Relaxed point defects in Cd6In7Li3Ag4S20 (I-4)

Each is one defect in a periodic cell, named by the atoms that it adds and removes. Nearby atoms may have rearranged, and its site needn't be the most stable one. Unless it was free, the lattice is the bulk crystal's, which may come from another functional.

One Ag vacancy (Ag19Cd30In35Li15S100), relaxed in r2SCAN:
199
Lattice="-5.8576 -11.7151 0 -11.7151 5.8576 0 26.3591 8.7864 -28.4063" pbc="T T T"
Cd 17.572 0 -28.398
Cd 8.786 2.929 -28.398
Cd 14.645 2.931 -28.396
Cd 20.5 2.928 -28.396
Cd 11.716 5.859 -28.396
Cd 17.573 5.858 -28.395
Cd 23.429 5.856 -28.396
Cd 14.645 8.787 -28.396
Cd 20.501 8.784 -28.396
Cd 17.574 11.715 -28.398
S 16.134 -1.492 -26.923
S 13.154 1.492 -26.923
S 19.008 1.491 -26.921
S 10.278 4.367 -26.924
S 16.135 4.368 -26.918
S 21.991 4.365 -26.92
S 13.154 7.35 -26.92
S 19.011 7.347 -26.918
S 16.138 10.224 -26.921
S 13.153 13.206 -26.924
In 17.573 -2.929 -25.39
In 11.715 2.929 -25.39
In 17.57 2.927 -25.386
In 11.715 8.786 -25.387
In 17.575 8.789 -25.386
Cd 14.644 0 -25.346
Cd 8.784 5.854 -25.344
Cd 14.646 5.863 -25.338
Cd 20.499 5.852 -25.338
Cd 14.646 11.718 -25.344
S 13.123 -1.477 -24.034
S 10.313 1.48 -24.039
S 16.165 1.477 -24.034
S 7.26 4.378 -24.039
S 13.118 4.382 -24.041
S 18.976 4.372 -24.032
S 10.31 7.333 -24.04
S 16.17 7.343 -24.032
S 22.028 7.333 -24.041
S 13.12 10.24 -24.04
Li 5.863 0.001 -22.565
Li 11.72 0.008 -22.561
Li 5.852 5.85 -22.561
Li 11.71 5.856 -22.565
Li 17.573 5.858 -22.566
Cd 14.654 -2.929 -22.404
Cd 8.786 2.929 -22.392
Cd 14.634 2.929 -22.404
Cd 8.779 8.763 -22.396
Cd 14.651 8.809 -22.396
S 13.166 -4.514 -21.259
S 7.304 1.343 -21.256
S 10.269 4.515 -21.256
S 16.122 4.514 -21.259
S 13.173 7.202 -21.273
S 10.257 10.371 -21.273
S 10.264 -1.317 -21.247
S 13.154 1.357 -21.241
S 4.419 4.501 -21.241
S 7.309 7.175 -21.247
Ag 11.718 -2.914 -19.883
Ag 5.855 8.771 -19.883
Ag 11.715 8.786 -19.892
In 2.941 0.006 -19.793
In 14.644 0 -19.8
In 8.812 0.052 -19.754
Ag 11.63 2.869 -19.811
Ag 5.943 2.988 -19.811
In 8.761 5.806 -19.754
In 14.632 5.851 -19.793
S 10.239 -4.417 -18.405
S 7.314 -1.427 -18.422
S 13.178 -1.421 -18.392
S 4.399 1.443 -18.408
S 13.174 4.414 -18.408
S 4.395 7.279 -18.392
S 10.258 7.285 -18.422
S 7.333 10.275 -18.405
S 10.132 1.507 -18.291
S 7.44 4.351 -18.291
In 11.672 0.054 -17.055
In 5.901 5.804 -17.055
In 0 0 -17.023
In 5.905 0.045 -16.986
In 11.668 5.813 -16.986
Ag 2.949 -2.952 -16.93
Ag 8.766 -2.905 -16.93
Ag 2.95 2.945 -16.924
Ag 2.907 8.77 -16.924
S 7.351 1.49 -15.656
S 10.221 4.367 -15.656
S 7.271 -4.456 -15.576
S -1.425 -1.412 -15.567
S 4.444 -1.402 -15.576
S 10.292 -1.401 -15.569
S 1.425 1.412 -15.567
S 7.28 7.259 -15.569
S 4.45 4.46 -15.549
S 1.408 7.255 -15.549
Li 8.756 0.054 -14.265
In 5.908 2.894 -14.274
In 11.665 2.964 -14.274
Li 8.817 5.804 -14.265
In 0.002 -2.942 -14.23
In 5.858 -2.929 -14.23
Li -2.938 0.004 -14.22
Li 2.938 -0.004 -14.22
In -0.002 2.942 -14.23
Li 2.929 5.858 -14.223
S 4.334 -4.354 -12.884
S -4.351 -1.513 -12.89
S 1.517 -1.512 -12.875
S 7.382 -1.503 -12.884
S -1.517 1.512 -12.875
S 4.351 1.513 -12.89
S 10.201 1.511 -12.87
S 1.522 4.348 -12.866
S 7.372 4.347 -12.87
S 4.336 7.367 -12.866
Ag 5.855 -5.862 -11.515
Ag 0 0 -11.504
Ag 5.86 0.005 -11.515
Ag -0.002 5.862 -11.508
Ag 5.859 5.853 -11.508
In -2.946 -2.923 -11.421
In 2.931 -2.935 -11.416
In -2.931 2.935 -11.416
In 2.946 2.923 -11.421
In 8.786 2.929 -11.419
S -4.365 -4.399 -10.01
S 1.494 -4.399 -10.013
S -7.353 -1.457 -10.012
S -1.504 -1.458 -10.019
S 4.365 -1.459 -10.02
S -4.365 1.459 -10.02
S 1.504 1.458 -10.019
S 7.353 1.457 -10.012
S -1.494 4.399 -10.013
S 4.365 4.399 -10.01
In -2.929 -5.858 -8.61
In 2.929 -5.858 -8.609
In -2.931 0.003 -8.613
In 2.931 -0.003 -8.613
In -2.929 5.858 -8.609
Ag -5.86 -2.926 -8.52
Ag -0.006 -2.926 -8.528
Ag -5.858 2.929 -8.524
Ag 0.006 2.926 -8.528
Ag 5.86 2.926 -8.52
S 1.587 -7.332 -7.135
S -7.444 -4.383 -7.135
S -1.587 -4.382 -7.138
S -4.271 -1.472 -7.138
S 1.584 -1.476 -7.142
S -7.444 1.477 -7.137
S -1.584 1.476 -7.142
S 4.271 1.472 -7.138
S -4.271 4.381 -7.137
S 1.587 4.382 -7.138
Cd -5.857 -5.858 -5.98
Cd -0.001 -5.857 -5.98
Cd -5.858 0.002 -5.98
Cd 0 0 -5.983
Cd -5.857 5.856 -5.98
Li -8.786 -2.929 -5.829
Li -2.929 -2.928 -5.831
Li 2.927 -2.928 -5.831
Li -2.927 2.928 -5.831
Li 2.929 2.928 -5.831
S -7.308 -7.385 -4.353
S -1.451 -7.384 -4.353
S -10.264 -4.331 -4.353
S -4.406 -4.331 -4.353
S -7.309 -1.526 -4.353
S -1.451 -1.526 -4.354
S -10.264 1.527 -4.353
S -4.406 1.527 -4.353
S 1.451 1.526 -4.354
S -7.309 4.331 -4.353
In -5.857 -8.787 -2.999
Cd -8.786 -5.858 -3.046
Cd -2.929 -5.858 -3.046
In -11.715 -2.928 -2.999
In -5.858 -2.929 -2.999
In -0.001 -2.929 -2.999
Cd -8.787 0 -3.046
Cd -2.929 0 -3.046
In -5.858 2.929 -2.999
Cd -8.786 5.858 -3.046
S -10.278 -7.347 -1.47
S -4.42 -7.348 -1.47
S -13.153 -4.366 -1.47
S -7.296 -4.367 -1.469
S -1.437 -4.367 -1.47
S -10.277 -1.491 -1.469
S -4.42 -1.492 -1.47
S -7.294 1.49 -1.47
S -1.438 1.491 -1.471
S -10.277 4.367 -1.471
